Relaxed surfaces of Mg2Zr5O12 (P-1)

Miller indices refer to the conventional cell with roughly a = 6.2 Å, b = 6.2 Å, c = 12.6 Å, alpha = 99.3°, beta = 99.5°, gamma = 98.9°. A slab's termination, or an adsorbate's site, needn't be the most stable one. Unless it was free, the lattice is the bulk crystal's, which may come from another functional.

A (112) slab (16 Mg, 96 O and 40 Zr atoms), relaxed in r2SCAN:
152
Lattice="9.301 0 0 -0.1632 16.3588 0 0 0 25.9633" pbc="T T F"
O 5.925 16.168 7.434
O 0.734 10.598 7.465
O 8.839 1.616 7.617
O 4.189 9.975 7.646
O 5.689 2.904 7.846
O 1.752 7.583 7.764
O 3.458 13.564 7.931
O 7.995 5.269 8.008
O 2.982 0.463 8.071
O 5.145 6.673 8.058
O 0.39 14.837 8.077
O 7.634 8.52 8.175
Zr 2.218 9.554 8.314
Zr 6.968 1.346 8.412
Mg 9.08 6.963 8.448
Zr 4.382 15.389 8.398
Zr 0.84 0.369 8.517
Zr 6.159 4.834 8.475
Zr 5.61 8.677 8.51
Mg 1.454 13.147 8.51
O 3.794 4.409 8.561
Zr 4.617 11.964 8.734
Mg 0.07 3.746 8.787
Zr 3.011 6.296 8.804
Zr 8.465 10.422 8.759
O 6.344 10.751 8.763
Zr 3.737 2.365 8.872
Mg 7.84 14.286 8.913
O 8.812 12.462 9.126
O 5.833 13.878 9.086
O 1.133 5.482 9.243
O 1.597 2.38 9.259
O 2.865 11.295 9.454
O 5.163 1.036 9.615
O 3.509 8.213 9.594
O 7.905 16.312 9.61
O 7.693 3.056 9.722
O 0.7 9.429 9.75
O 6.107 5.267 10.447
O 3.95 15.078 10.409
O 8.816 7.144 10.525
O 5.901 8.464 10.53
O 1.514 13.431 10.489
O 1.211 0.099 10.589
O 5.011 12.068 10.806
O 3.581 2.722 10.914
O 3.123 5.912 10.925
O 8.074 10.689 10.945
O 7.598 13.978 11.086
Zr 9.132 12.551 11.247
Zr 0.978 5.891 11.331
Zr 5.473 14.016 11.298
Zr 1.675 2.009 11.423
O 0.681 3.857 11.368
Mg 6.09 10.391 11.369
Mg 4.533 4.467 11.473
Zr 6.997 6.939 11.488
Mg 3.073 11.594 11.5
Zr 2.258 14.962 11.605
Mg 4.967 1.201 11.652
Zr 7.859 3.418 11.702
Zr 3.762 7.934 11.68
Zr 8.241 15.982 11.679
Zr 0.168 9.221 11.762
O 1.692 7.841 11.918
O 8.879 1.622 12.001
O 1.186 11.105 12.05
O 6.118 16.002 11.981
O 5.946 2.976 12.14
O 4.084 9.872 12.058
O 3.06 0.467 12.415
O 8.076 5.408 12.476
O 3.44 13.555 12.502
O 0.433 14.734 12.527
O 5.273 6.842 12.618
O 7.786 8.41 12.643
O 6.169 10.801 13.32
O 8.682 12.369 13.345
O 4.221 4.477 13.436
O 1.756 2.385 13.548
O 1.213 5.656 13.461
O 5.878 13.803 13.487
O 8.008 16.234 13.823
O 3.468 8.106 13.914
O 0.57 9.338 13.905
O 5.239 1.23 13.962
O 7.837 3.209 13.982
O 2.961 11.37 14.045
Zr 4.485 9.99 14.202
Mg 9.15 1.651 14.312
Zr 5.713 3.229 14.284
Zr 0.891 11.277 14.284
Zr 6.095 15.793 14.261
Zr 2.395 4.249 14.359
Zr 3.142 0.843 14.54
Mg 1.58 7.617 14.463
Zr 6.958 12.272 14.476
Mg 0.121 14.744 14.491
Mg 7.864 8.82 14.594
Zr 3.675 13.32 14.633
O 3.973 15.354 14.595
Zr 8.481 5.195 14.665
Zr 4.823 6.659 14.716
O 6.356 5.233 14.877
O 1.235 0.13 15.049
O 5.881 8.522 15.018
O 1.531 13.299 15.038
O 8.943 7.143 15.157
O 3.606 2.753 15.375
O 8.053 10.747 15.433
O 5.138 12.067 15.438
O 3.14 5.78 15.474
O 7.847 13.944 15.517
O 0.703 4.133 15.554
O 3.954 9.782 16.213
O 6.262 16.155 16.241
O 8.954 1.816 16.348
O 6.049 2.899 16.353
O 1.144 10.997 16.369
O 1.788 7.916 16.509
O 3.219 0.472 16.704
O 3.52 13.728 16.721
O 5.142 6.749 16.837
O 8.121 5.333 16.877
Zr 1.08 0.487 17.091
Mg 6.114 4.925 17.051
Zr 0.037 7.246 17.229
O 7.61 8.46 17.2
Zr 5.489 8.789 17.205
Zr 1.642 12.915 17.159
Mg 4.583 15.465 17.176
Zr 3.976 2.483 17.447
O 0.86 14.801 17.403
Mg 3.199 6.064 17.453
Zr 8.344 10.533 17.453
Mg 4.874 12.248 17.515
Zr 7.795 14.376 17.489
Zr 7.15 1.506 17.551
Zr 0.271 3.822 17.565
Zr 2.435 9.657 17.649
O 6.32 10.691 17.788
O 1.834 2.389 17.893
O 4.264 4.374 17.886
O 8.809 12.538 17.905
O 1.195 5.647 18.032
O 5.959 13.942 17.955
O 8.265 16.307 18.117
O 2.901 11.628 18.2
O 5.279 1.236 18.346
O 0.464 9.236 18.317
O 8.03 3.043 18.53
O 3.919 8.613 18.498

A (01-1) slab (8 Mg, 48 O and 20 Zr atoms), relaxed in r2SCAN:
76
Lattice="6.0708 0 0 2.9918 12.569 0 0 0 25.7512" pbc="T T F"
O 1.229 3.057 7.419
O 4.535 4.44 7.695
O 4.592 1.079 7.866
O 7.392 6.337 7.883
O 4.712 7.914 8.103
O 7.632 9.608 8.058
Zr 2.355 4.508 8.28
Zr 5.663 2.668 8.505
Mg 2.622 7.878 8.505
Zr 5.466 6.025 8.635
Zr 5.709 9.701 8.614
O 6.197 11.671 8.553
Zr 8.245 11.767 8.631
Mg 2.711 1.033 8.691
O 0.772 0.753 9.062
O 3.772 10.419 9.146
O 3.117 2.955 9.396
O 6.611 4.408 9.542
O 3.411 5.887 9.548
O 2.432 8.173 10.511
O 5.385 2.158 10.624
O 5.65 6.678 10.647
O 5.87 9.63 10.592
O 8.249 11.776 10.659
O 2.797 0.738 10.95
Zr 3.487 9.95 11.142
Zr 0.756 0.77 11.219
Zr 3.557 2.662 11.33
Mg 6.47 4.664 11.537
Zr 3.631 6.493 11.489
Mg 6.47 11.48 11.623
Zr 6.764 8.05 11.748
O 1.522 2.894 11.943
O 4.317 4.531 11.914
O 1.716 6.202 12.111
O 4.413 11.433 12.138
O 4.393 8.355 12.294
O 7.869 9.793 12.479
O 0.24 0.981 13.272
O 3.717 2.42 13.457
O 6.393 4.572 13.64
O 6.688 11.911 13.613
O 3.793 6.244 13.837
O 6.587 7.88 13.808
Zr 1.345 2.724 14.003
Mg 4.631 11.863 14.128
Mg 1.639 6.11 14.214
Zr 4.478 4.281 14.262
Zr 4.553 8.113 14.422
Zr 7.353 10.004 14.532
Zr 4.622 0.824 14.609
O 5.312 10.036 14.802
O 2.459 4.096 15.105
O 2.724 8.616 15.127
O 2.852 11.568 15.092
O 2.24 1.144 15.159
O 5.677 2.601 15.241
O 4.698 4.888 16.203
O 7.569 6.366 16.209
O 4.992 7.819 16.356
O 4.337 0.355 16.605
O 7.337 10.021 16.689
Zr 2.401 1.074 17.137
Zr 2.643 4.749 17.117
Mg 5.398 9.741 17.06
Zr 2.856 11.576 17.12
Mg 5.488 2.897 17.246
Zr 2.447 8.107 17.246
O 4.904 11.672 17.199
Zr 5.754 6.266 17.471
O 3.397 2.86 17.648
O 0.477 1.166 17.693
O 6.788 4.437 17.868
O 3.518 9.696 17.885
O 3.574 6.334 18.056
O 6.88 7.718 18.332
